Relaxed structures from a DFT study of these cases:
- Sn on Ga's site near the interface of amorphous Al2O3 on amorphous InGa3Zn2O8
- Sn on Ga's site with added H near the interface of amorphous Al2O3 on amorphous InGa3Zn2O8

They can include metastable forms and reference structures, such as a clean host or a free molecule. Learned potentials proposed many of the starting structures, and made any amorphous part.

A periodic cell (Al52Ga29HIn10O158SnZn20, charge +2), relaxed in r2SCAN:
271
Lattice="11 0 0 0 11 0 0 0 25.3497" pbc="T T T"
Ga 8.358 3.883 0.221
O 7.865 9.381 0.221
O 0.284 9.904 0.277
In 2.515 3.908 0.431
Zn 7.549 0.33 0.695
Zn 3.606 0.674 0.676
O 5.607 7.194 0.718
Ga 9.588 9.094 0.91
Ga 5.544 5.234 0.959
Ga 3.442 7.341 1.008
O 8.949 5.447 1.136
O 5.8 3.195 1.21
O 3.687 5.468 1.171
In 10.977 6.189 1.217
O 1.517 7.723 1.194
O 8.977 2.804 1.611
O 2.999 2.291 1.664
Zn 10.923 2.873 1.678
O 3.305 10.094 1.72
O 0.376 0.994 1.756
Zn 1.454 9.701 1.885
O 8.988 10.554 2.127
O 6.27 0.354 2.175
O 0.786 4.471 2.301
O 9.861 7.792 2.303
Ga 6.03 2.094 2.618
Zn 8.302 6.399 2.73
O 6.016 5.504 2.8
O 3.941 7.817 2.79
Ga 10.297 0.382 3.132
O 7.266 7.987 3.109
Zn 8.676 3.668 3.258
Ga 5.63 7.278 3.337
Ga 2.816 2.008 3.439
Ga 3.872 9.861 3.438
In 7.294 10.006 3.436
O 0.383 9.835 3.583
O 4.638 2.554 3.861
Zn 4.759 4.582 3.882
O 0.955 6.734 3.875
Ga 10.709 8.081 3.924
O 7.254 2.454 3.967
Ga 1.259 4.832 4.045
O 2.89 0.346 4.123
O 9.996 1.843 4.269
O 8.742 5.237 4.278
Zn 2.798 7.147 4.324
O 5.436 9.777 4.395
O 1.739 2.951 4.554
O 3.103 5.214 4.676
O 8.625 10.678 4.931
O 2.976 8.911 5.055
Zn 1.619 10.334 5.088
Ga 8.313 1.519 5.212
O 5.189 7.216 5.178
Ga 5.501 2.459 5.543
O 5.905 4.276 5.626
O 10.035 8.017 5.606
Zn 10.733 2.913 5.782
O 0.516 4.717 5.793
Ga 4.664 8.86 5.96
O 6.668 1.188 6.174
In 7.828 4.98 6.157
Zn 4.853 5.851 6.428
O 8.776 2.886 6.488
In 2.46 3.889 6.469
Zn 10.714 6.336 6.516
O 4.044 2.442 6.714
In 9.053 9.533 6.653
O 0.599 10.347 6.673
O 4.539 10.437 7.003
O 7.037 9.139 7.191
O 0.971 2.504 7.39
O 1.272 7.08 7.432
Ga 6.316 10.815 7.403
O 9.161 5.782 7.462
Zn 1.572 0.662 7.641
O 6.322 5.982 7.722
Ga 0.845 8.797 7.715
O 3.639 5.093 7.752
O 4.238 8.024 7.804
O 8.772 0.245 8.038
Ga 4.418 1.904 8.42
In 8 2.226 8.428
O 10.103 8.878 8.415
Zn 2.843 6.741 8.492
O 6.095 1.171 8.724
Ga 3.859 9.762 8.67
In 6.197 7.82 8.8
O 3.112 0.716 8.855
O 2.044 9.414 8.93
Ga 5.449 4.801 8.983
Ga 0.33 2.735 9.127
O 7.116 3.963 9.172
Zn 8.758 5.114 9.184
O 9.631 3.24 9.517
O 0.233 0.895 9.62
O 5.48 9.7 9.638
O 4.437 3.272 9.657
Ga 9.595 10.95 9.697
O 1.529 3.942 9.855
Ga 9.567 7.979 9.913
O 7.822 7.479 10.027
O 4.966 6.243 10.077
Zn 1.839 10.976 10.277
O 10.031 6.251 10.392
O 8.213 0.986 10.55
Zn 6.28 0.247 10.553
O 2.164 6.845 10.741
Ga 2.997 3.24 10.783
O 10.008 9.553 10.907
In 0.64 5.3 11.233
O 2.995 9.823 11.289
O 2.38 1.662 11.475
Ga 3.855 6.256 11.49
In 9.09 2.584 11.622
Zn 8.136 6.365 11.656
Ga 2.205 8.37 11.955
O 5.325 1.032 12.072
O 3.345 4.544 12.069
O 10.931 3.389 12.154
O 8.261 4.505 12.158
Zn 3.642 0.221 12.469
O 6.377 6.99 12.504
O 10.295 0.717 12.803
Ga 1.004 1.491 12.765
O 8.848 8.037 12.848
Ga 10.115 9.537 12.807
O 3.591 7.46 12.893
H 6.136 6.238 13.059
O 0.701 8.418 13.067
O 0.504 5.656 13.298
Ga 6.215 1.849 13.418
O 1.974 0.024 13.489
O 8.078 2.096 13.603
O 6.027 3.688 13.635
Zn 4.131 4.093 13.749
Al 7.855 4.108 13.828
Al 0.138 4.037 13.932
Sn 7.185 8.34 13.86
O 6.645 10.207 13.879
O 1.341 2.715 14.039
Al 0.637 7.085 14.295
O 9.661 10.013 14.567
Ga 9.419 0.916 14.656
O 9.496 4.031 14.658
Al 3.76 7.489 14.707
O 7.48 5.669 14.767
O 4.228 5.698 14.971
O 5.524 1.428 15.144
O 5.716 7.612 15.114
O 3.405 9.258 15.087
Al 2.064 10.469 15.129
O 2.112 6.809 15.183
O 3.315 3.44 15.496
O 10.319 7.28 15.452
Al 6.462 10.947 15.462
Al 5.86 5.777 15.689
Al 1.526 2.503 15.811
O 0.86 4.306 15.787
Al 2.539 5.146 15.825
Al 8.767 6.448 15.814
O 10.544 1.905 15.881
O 8.118 8.206 15.895
O 8.069 0.408 15.999
O 2.355 0.949 16.04
Al 10.022 9.014 16.037
O 0.754 9.642 16.024
Al 4.794 2.721 16.203
Al 9.795 3.524 16.425
O 5.845 4.138 16.507
O 5.741 9.801 16.542
Al 4.084 9.332 16.74
Al 6.484 8.178 16.84
O 8.116 2.86 17.023
O 9.007 5.146 16.974
O 4.21 7.64 17.116
O 6.757 6.366 17.198
Al 7.343 4.398 17.445
Al 8.03 1.212 17.576
O 2.659 5.316 17.572
O 2.964 10.2 17.643
O 4.385 1.96 17.691
O 1.635 2.586 17.747
Al 1.237 9.633 17.76
Al 2.77 1.028 17.924
O 10.229 9.125 18.017
O 10.405 3.462 18.195
Al 2.963 6.97 18.176
O 1.489 7.959 18.207
O 6.59 0.59 18.357
Al 1.317 4.339 18.367
O 9.464 0.828 18.512
Al 0.021 1.809 18.547
O 6.97 8.533 18.495
O 0.988 0.219 18.56
O 0.223 5.717 18.556
Al 10.869 7.412 18.948
Al 9.572 5.05 18.967
Al 7.359 6.83 18.999
O 7.603 4.799 19.137
O 9.109 6.871 19.053
Al 5.208 1.546 19.246
Al 9.556 10.248 19.341
Al 6.459 10.039 19.466
O 4.791 9.343 19.63
O 3.466 0.927 19.68
O 3.535 6.788 19.804
O 6.058 2.9 20.138
O 1.989 4.248 20.078
O 6.036 6.437 20.109
O 0.587 1.902 20.241
O 8.076 10.123 20.236
Al 1.101 0.15 20.471
O 5.784 0.45 20.648
Al 6.215 4.691 20.567
Al 4.987 7.835 20.643
O 2.194 9.727 20.573
O 9.89 4.708 20.68
O 0.296 7.477 20.662
O 10.565 10.297 20.748
Al 3.869 10.455 20.691
Al 3.034 5.493 20.863
Al 1.407 3.027 21.259
O 4.46 4.59 21.404
Al 6.669 1.798 21.505
Al 1.824 8.152 21.541
O 6.367 8.64 21.522
Al 0.145 5.822 21.566
O 3.69 8.221 21.889
Al 7.722 9.602 21.904
O 8.348 2.356 21.958
O 7.276 4.885 22.043
O 1.896 6.257 21.961
Al 8.957 4.213 22.145
O 1.107 0.407 22.262
O 2.779 2.446 22.264
O 0.514 3.99 22.396
O 4.002 10.927 22.492
Al 10.728 10.183 22.588
Al 4.219 3.386 22.684
O 9.202 9.064 22.718
O 7.203 0.131 22.845
O 9.862 6.029 22.777
O 5.712 2.457 22.853
O 0.915 8.834 23.033
Al 2.573 0.82 23.052
O 5.087 6.404 23.4
Al 8.56 1.405 23.47
Al 6.657 5.774 23.455
Al 4.29 7.918 23.494
Al 5.469 10.819 23.528
Al 9.328 7.477 23.55
O 10.045 0.489 23.87
O 9.329 3.735 23.933
O 7.656 7.126 24.038
Al 0.094 3.968 24.073
O 5.481 9.147 24.118
O 4.11 3.496 24.439
O 2.967 8.027 24.646
O 2.16 0.55 24.703
Al 5.764 2.605 24.777
O 6.694 4.586 24.829
Al 1.14 8.396 24.781
O 5.188 0.869 24.912
O 7.591 1.935 24.87
O 0.976 5.176 24.984
O 10.349 7.71 24.983
O 0.571 2.603 25.085
Al 6.655 8.205 25.069
Al 0.455 0.758 25.233

A periodic cell (Al52Ga29HIn10O158SnZn20, charge +2), relaxed in r2SCAN:
271
Lattice="11 0 0 0 11 0 0 0 25.3497" pbc="T T T"
Ga 8.362 3.905 0.226
O 7.878 9.388 0.219
O 0.288 9.91 0.286
In 2.515 3.907 0.436
Zn 7.577 0.339 0.708
Zn 3.615 0.681 0.677
O 5.601 7.195 0.702
Ga 5.545 5.235 0.948
Ga 9.592 9.097 0.929
Ga 3.444 7.341 0.997
O 8.951 5.465 1.144
O 5.804 3.198 1.205
O 3.689 5.469 1.167
In 10.984 6.193 1.235
O 1.521 7.727 1.197
O 8.973 2.823 1.616
O 2.998 2.293 1.668
Zn 10.917 2.876 1.691
O 3.295 10.116 1.731
O 0.374 0.998 1.767
Zn 1.45 9.699 1.902
O 8.991 10.561 2.137
O 6.274 0.348 2.166
O 0.788 4.469 2.31
O 9.87 7.798 2.326
Ga 6.037 2.089 2.608
Zn 8.305 6.413 2.743
O 6.021 5.508 2.783
O 3.943 7.83 2.769
O 7.259 8.006 3.078
Ga 10.301 0.382 3.15
Zn 8.662 3.691 3.262
Ga 5.63 7.282 3.308
Ga 2.813 1.997 3.442
Ga 3.861 9.875 3.446
In 7.29 10.017 3.455
O 0.378 9.831 3.603
O 4.642 2.535 3.849
O 7.269 2.445 3.948
Zn 4.766 4.565 3.855
O 0.95 6.722 3.882
Ga 10.711 8.072 3.958
O 2.861 0.342 4.146
Ga 1.267 4.82 4.057
O 10.014 1.845 4.287
O 8.731 5.253 4.291
Zn 2.804 7.137 4.282
O 5.425 9.8 4.405
O 1.747 2.946 4.561
O 3.115 5.211 4.651
O 8.64 10.675 4.94
O 2.958 8.9 5.033
O 5.191 7.231 5.142
Zn 1.601 10.315 5.123
Ga 8.325 1.527 5.207
Ga 5.499 2.454 5.535
O 5.906 4.263 5.596
O 10.082 8.013 5.663
Zn 10.714 2.918 5.829
O 0.535 4.704 5.815
Ga 4.629 8.854 5.949
O 6.677 1.184 6.148
In 7.818 4.998 6.18
Zn 4.823 5.846 6.354
O 8.768 2.89 6.495
In 2.46 3.841 6.474
Zn 10.765 6.319 6.578
O 4.05 2.401 6.709
In 9.127 9.567 6.684
O 0.598 10.278 6.727
O 4.552 10.437 7.005
O 7.101 9.157 7.227
O 0.962 2.462 7.423
Ga 6.332 10.813 7.354
O 9.18 5.782 7.475
O 6.324 5.993 7.633
O 1.292 7.024 7.587
Zn 1.56 0.62 7.678
O 3.666 5.052 7.691
O 4.233 8.034 7.744
Ga 0.853 8.742 7.816
O 8.839 0.264 8.04
Ga 4.428 1.878 8.42
In 8.014 2.207 8.448
O 10.103 8.918 8.543
Zn 2.935 6.684 8.619
O 6.109 1.133 8.71
In 6.187 7.808 8.733
Ga 3.873 9.749 8.667
O 3.121 0.7 8.872
Ga 5.423 4.794 8.879
O 2.067 9.418 8.974
O 7.116 3.986 9.101
Ga 0.355 2.703 9.18
Zn 8.844 5.049 9.181
O 9.641 3.191 9.537
O 4.467 3.262 9.634
O 0.229 0.857 9.708
O 5.456 9.643 9.694
Ga 9.597 10.877 9.723
O 1.561 3.943 9.842
O 4.772 6.268 9.866
O 7.754 7.402 10.043
Ga 9.508 7.904 9.966
Zn 1.865 10.976 10.315
O 10.057 6.208 10.375
Zn 6.286 0.23 10.539
O 8.213 0.937 10.551
Ga 3.046 3.296 10.784
O 2.223 6.852 10.816
O 9.851 9.473 11.028
In 0.713 5.347 11.232
O 2.956 9.816 11.366
O 2.409 1.715 11.49
Zn 7.763 6.125 11.521
Ga 4.133 6.342 11.597
In 9.137 2.508 11.662
O 5.312 1.038 12.048
O 3.445 4.612 12.042
Ga 2.159 8.339 11.99
O 10.97 3.446 12.112
O 8.206 4.4 12.118
O 5.965 6.727 12.237
Zn 3.621 0.255 12.47
Ga 1.014 1.545 12.763
O 10.258 0.925 12.865
O 8.506 7.903 12.939
Ga 9.892 9.215 12.88
O 3.558 7.543 12.984
O 0.604 8.343 13.098
O 0.54 5.649 13.334
Sn 6.59 8.216 13.325
Ga 6.16 1.906 13.384
O 1.947 0.066 13.502
O 8.007 2.094 13.605
O 5.985 3.718 13.705
Zn 4.084 4.132 13.753
Al 7.846 4.086 13.815
O 6.578 10.107 13.79
Al 0.132 4.029 13.883
O 1.366 2.758 14.051
Al 0.614 7.044 14.356
Ga 9.437 0.939 14.627
O 9.509 3.961 14.615
O 9.674 9.958 14.582
O 7.511 5.667 14.708
Al 3.7 7.496 14.776
O 4.185 5.716 15.024
O 5.701 7.606 15.046
O 5.489 1.404 15.105
O 3.38 9.282 15.128
Al 2.069 10.518 15.13
H 8.204 8.905 15.218
O 2.073 6.825 15.28
Al 6.44 10.921 15.355
O 3.313 3.449 15.516
O 10.264 7.313 15.479
Al 5.893 5.735 15.557
Al 1.53 2.511 15.823
Al 8.672 6.493 15.837
O 8.047 0.391 15.918
O 10.575 1.882 15.905
O 0.843 4.3 15.851
Al 2.534 5.137 15.862
O 8.132 8.356 16.028
O 2.387 0.97 16.064
Al 10.161 9.041 16.114
O 0.815 9.687 16.081
Al 4.81 2.724 16.182
Al 9.848 3.536 16.398
O 5.868 4.149 16.485
O 5.73 9.829 16.491
Al 6.353 8.175 16.828
Al 4.079 9.403 16.752
O 9.029 5.139 16.924
O 8.145 2.838 16.986
O 6.858 6.412 17.061
O 4.29 7.702 17.133
Al 7.38 4.371 17.4
Al 8.036 1.185 17.514
O 2.695 5.33 17.601
O 4.417 1.989 17.69
O 3.005 10.248 17.716
O 1.65 2.601 17.769
Al 1.303 9.664 17.829
Al 2.796 1.079 17.95
O 10.288 9.133 18.047
O 10.403 3.471 18.197
Al 3.018 6.985 18.181
O 1.543 7.969 18.204
O 6.606 0.587 18.333
Al 1.33 4.352 18.37
O 9.463 0.81 18.479
Al 0.015 1.821 18.546
O 0.238 5.731 18.54
O 6.918 8.526 18.468
O 0.998 0.248 18.586
Al 9.583 5.064 18.94
Al 10.899 7.422 18.937
Al 7.375 6.843 18.961
O 9.125 6.895 18.996
O 7.608 4.832 19.081
Al 5.244 1.567 19.242
Al 6.467 10.055 19.439
Al 9.566 10.255 19.351
O 3.499 0.969 19.697
O 4.807 9.363 19.658
O 3.562 6.803 19.813
O 6.093 2.923 20.127
O 1.986 4.268 20.087
O 6.053 6.452 20.077
O 8.078 10.075 20.219
O 0.57 1.927 20.251
Al 1.09 0.18 20.49
O 5.829 0.473 20.636
Al 6.226 4.711 20.553
O 2.189 9.754 20.562
O 9.885 4.744 20.663
O 0.305 7.501 20.652
Al 5.008 7.847 20.659
Al 3.868 10.478 20.692
O 10.555 10.329 20.767
Al 3.041 5.508 20.865
Al 1.398 3.049 21.267
O 4.47 4.598 21.391
Al 6.688 1.825 21.501
Al 1.829 8.173 21.546
Al 0.144 5.846 21.559
O 6.373 8.618 21.568
O 3.688 8.247 21.891
Al 7.724 9.598 21.904
O 8.366 2.37 21.967
O 7.286 4.903 22.03
O 1.897 6.274 21.955
Al 8.975 4.239 22.147
O 1.115 0.423 22.273
O 2.773 2.472 22.271
O 0.489 4.006 22.396
O 4.012 10.953 22.485
Al 10.729 10.197 22.605
Al 4.226 3.402 22.681
O 9.207 9.074 22.723
O 7.214 0.133 22.843
O 5.721 2.474 22.845
O 9.861 6.054 22.766
O 0.917 8.847 23.036
Al 2.582 0.842 23.06
Al 6.66 5.787 23.446
O 5.088 6.414 23.375
Al 8.562 1.403 23.471
Al 4.296 7.932 23.493
Al 5.478 10.829 23.526
Al 9.328 7.49 23.562
O 10.05 0.496 23.878
O 9.329 3.771 23.942
O 7.657 7.133 24.044
Al 0.094 3.979 24.083
O 5.479 9.162 24.129
O 4.115 3.508 24.436
O 2.967 8.031 24.641
O 2.165 0.56 24.707
Al 5.771 2.615 24.773
O 6.695 4.594 24.82
Al 1.141 8.403 24.788
O 5.184 0.885 24.901
O 7.597 1.938 24.869
O 0.98 5.184 24.992
O 10.353 7.716 24.992
O 0.569 2.609 25.091
Al 6.66 8.218 25.074
Al 0.461 0.764 25.246

A periodic cell (Al52Ga29HIn10O158SnZn20), relaxed in r2SCAN:
271
Lattice="11 0 0 0 11 0 0 0 25.3497" pbc="T T T"
Ga 8.393 3.914 0.216
O 7.916 9.401 0.219
O 0.332 9.935 0.293
In 2.548 3.923 0.409
Zn 7.653 0.368 0.69
Zn 3.654 0.677 0.674
O 5.64 7.202 0.697
Ga 5.572 5.237 0.934
Ga 9.636 9.11 0.92
Ga 3.482 7.361 0.987
O 3.717 5.484 1.141
O 8.994 5.475 1.106
O 5.832 3.198 1.186
In 0.018 6.215 1.205
O 1.559 7.747 1.181
O 3.024 2.303 1.63
O 9.011 2.815 1.584
Zn 10.955 2.897 1.689
O 3.345 10.098 1.708
O 0.405 1.021 1.8
Zn 1.491 9.729 1.916
O 6.315 0.355 2.105
O 9.053 10.587 2.115
O 0.814 4.504 2.282
O 9.912 7.803 2.3
Ga 6.063 2.083 2.592
Zn 8.349 6.378 2.734
O 6.048 5.497 2.764
O 3.989 7.824 2.756
O 7.314 7.995 3.016
Ga 10.325 0.401 3.203
Zn 8.727 3.587 3.291
Ga 5.682 7.279 3.278
Ga 2.828 2.009 3.405
Ga 3.922 9.864 3.433
In 7.348 10.017 3.382
O 0.424 9.845 3.607
O 4.656 2.527 3.812
Zn 4.794 4.556 3.849
O 7.288 2.402 3.936
O 1.022 6.767 3.858
Ga 10.753 8.088 3.929
Ga 1.301 4.859 4.026
O 2.905 0.347 4.085
O 9.973 1.891 4.314
O 8.733 5.195 4.259
Zn 2.864 7.181 4.321
O 5.514 9.813 4.336
O 1.774 2.989 4.497
O 3.148 5.245 4.638
O 8.686 10.674 4.886
O 3.12 8.931 5.031
O 5.309 7.232 5.115
Zn 1.726 10.296 5.134
Ga 8.266 1.49 5.277
Ga 5.451 2.395 5.529
O 5.865 4.217 5.581
O 9.981 7.938 5.554
O 0.513 4.737 5.753
Zn 10.61 3.004 5.853
Ga 4.874 8.908 5.953
O 6.609 1.125 6.124
In 7.765 4.972 6.124
Zn 4.777 5.881 6.306
In 2.417 3.858 6.446
O 8.682 2.878 6.558
Zn 10.726 6.339 6.562
In 8.988 9.444 6.59
O 0.641 10.283 6.643
O 3.981 2.417 6.669
O 6.937 9.035 7.039
O 4.633 10.5 6.99
O 0.905 2.519 7.357
O 9.146 5.711 7.405
O 1.226 7.098 7.524
Ga 6.44 10.818 7.535
Zn 1.463 0.658 7.632
O 3.59 5.119 7.638
O 6.283 5.915 7.601
O 4.273 8.044 7.696
O 8.434 0.21 7.938
Ga 0.731 8.8 7.855
Ga 4.354 1.867 8.373
O 9.986 9.108 8.401
In 7.947 2.302 8.594
Zn 2.863 6.799 8.574
Ga 3.868 9.765 8.565
In 6.199 7.752 8.725
O 3.059 0.676 8.796
O 6.055 1.282 8.758
Ga 5.264 4.823 8.83
O 2.08 9.345 8.948
Ga 0.27 2.695 9.118
Zn 8.865 5.279 9.209
O 0.167 0.794 9.438
O 6.996 4.135 9.409
O 9.598 3.264 9.525
O 5.591 9.74 9.481
Ga 9.545 10.681 9.483
O 4.34 3.288 9.556
O 1.49 3.899 9.81
O 4.683 6.324 9.815
O 7.561 7.027 10.165
Zn 1.817 10.954 10.248
O 8.246 0.905 10.448
O 10.084 6.267 10.404
Zn 6.305 0.246 10.567
Ga 2.964 3.25 10.771
O 2.194 6.836 10.798
O 9.793 9.446 10.913
Ga 9.09 7.694 10.985
Zn 7.037 5.202 11.151
In 0.672 5.301 11.211
O 3.008 9.833 11.272
O 2.438 1.626 11.427
Ga 3.979 6.264 11.541
In 9.239 2.305 11.696
Ga 2.222 8.37 11.949
O 3.336 4.526 12.039
O 0.02 3.335 12.127
O 8.285 4.157 12.14
O 5.44 0.909 12.169
O 5.73 5.98 12.358
Zn 3.709 0.184 12.464
O 10.503 0.589 12.453
Ga 1.109 1.45 12.752
O 8.703 8.065 12.784
Ga 10.128 9.671 12.76
O 3.581 7.526 12.949
Sn 6.474 8.062 12.931
O 0.673 8.442 13.022
O 0.533 5.612 13.28
Zn 4.715 4.436 13.4
O 2.076 0.024 13.524
Ga 6.376 1.504 13.647
O 8.289 1.869 13.735
O 6.221 3.384 13.757
Al 0.161 3.989 13.884
Al 7.926 4.008 13.857
O 1.223 2.594 14.129
Al 0.681 7.073 14.216
H 7.715 10.302 14.153
O 6.789 10.583 14.248
O 9.645 10.149 14.521
O 9.553 3.948 14.649
O 7.531 5.587 14.757
Al 3.771 7.469 14.788
O 4.251 5.644 14.944
Ga 9.421 0.976 14.981
O 5.78 7.602 15.029
O 3.385 9.253 15.131
O 2.113 6.759 15.159
Al 2.077 10.471 15.163
O 10.359 7.309 15.319
O 5.541 1.46 15.399
O 3.231 3.421 15.6
Al 5.901 5.819 15.622
Al 8.792 6.522 15.701
O 0.805 4.286 15.832
Al 2.57 5.101 15.79
Al 1.591 2.515 15.873
Al 9.984 9.01 15.936
Al 6.486 0.111 15.992
O 0.702 9.685 16.038
O 2.352 0.928 16.11
O 10.586 1.904 16.124
O 8.314 8.247 16.073
O 8.212 0.357 16.307
Al 4.748 2.82 16.255
Al 9.946 3.654 16.436
O 5.846 4.202 16.533
O 5.698 9.73 16.613
Al 6.652 8.219 16.699
Al 4.049 9.273 16.779
O 9.082 5.245 16.93
O 8.184 2.943 17.026
O 4.087 7.557 16.994
O 6.791 6.411 17.154
Al 7.398 4.496 17.366
O 2.626 5.303 17.559
Al 8.114 1.371 17.743
O 2.957 10.178 17.699
O 4.345 2.04 17.763
O 1.649 2.6 17.811
Al 1.193 9.65 17.783
Al 2.77 1.027 17.957
Al 2.915 6.945 18.146
O 6.559 0.635 18.223
O 10.447 3.544 18.248
O 1.484 7.976 18.221
O 10.296 9.176 18.151
Al 1.308 4.365 18.383
O 6.96 8.562 18.449
O 0.991 0.248 18.596
Al 0.054 1.863 18.552
O 0.25 5.775 18.638
O 9.473 0.946 18.724
Al 7.37 6.881 18.936
Al 9.585 5.111 18.984
Al 10.861 7.479 18.985
O 7.633 4.836 19.091
O 9.112 6.913 19.105
Al 5.188 1.594 19.263
Al 6.472 10.062 19.389
Al 9.585 10.292 19.396
O 4.822 9.364 19.647
O 3.482 0.914 19.726
O 3.558 6.812 19.769
O 6.1 2.936 20.122
O 2.022 4.274 20.088
O 6.069 6.47 20.078
O 8.068 10.097 20.213
O 0.619 1.939 20.269
Al 1.101 0.191 20.495
Al 6.268 4.731 20.52
O 5.884 0.496 20.58
Al 5.019 7.845 20.63
O 2.168 9.736 20.586
O 9.901 4.738 20.7
O 0.286 7.524 20.709
Al 3.838 10.417 20.695
Al 3.064 5.524 20.839
O 10.555 10.366 20.823
Al 1.451 3.058 21.267
O 4.498 4.624 21.379
Al 6.711 1.832 21.48
Al 0.163 5.848 21.563
Al 1.825 8.17 21.55
O 6.369 8.62 21.589
O 1.925 6.285 21.944
O 3.708 8.256 21.872
Al 7.733 9.598 21.889
O 8.384 2.377 21.952
O 7.303 4.913 22.027
Al 8.979 4.234 22.149
O 1.152 0.433 22.289
O 2.826 2.476 22.27
O 0.554 4.016 22.402
O 4.046 10.944 22.468
Al 10.754 10.215 22.623
Al 4.266 3.428 22.663
O 9.216 9.085 22.727
O 7.234 0.143 22.828
O 5.751 2.486 22.829
O 9.9 6.045 22.804
Al 2.625 0.851 23.057
O 0.942 8.864 23.052
Al 6.684 5.804 23.438
O 5.109 6.424 23.383
Al 8.589 1.418 23.456
Al 4.333 7.951 23.473
Al 5.509 10.833 23.511
Al 9.358 7.501 23.556
O 10.071 0.51 23.892
O 9.358 3.745 23.927
O 7.686 7.145 24.04
Al 0.121 3.99 24.071
O 5.511 9.175 24.136
O 4.157 3.538 24.418
O 3.008 8.052 24.628
O 2.199 0.579 24.707
O 7.616 1.948 24.848
Al 5.796 2.621 24.756
O 6.73 4.606 24.809
Al 1.183 8.43 24.791
O 5.191 0.902 24.867
O 1.013 5.197 24.971
O 10.387 7.745 24.983
O 0.597 2.624 25.092
Al 6.696 8.231 25.075
Al 0.498 0.784 25.261
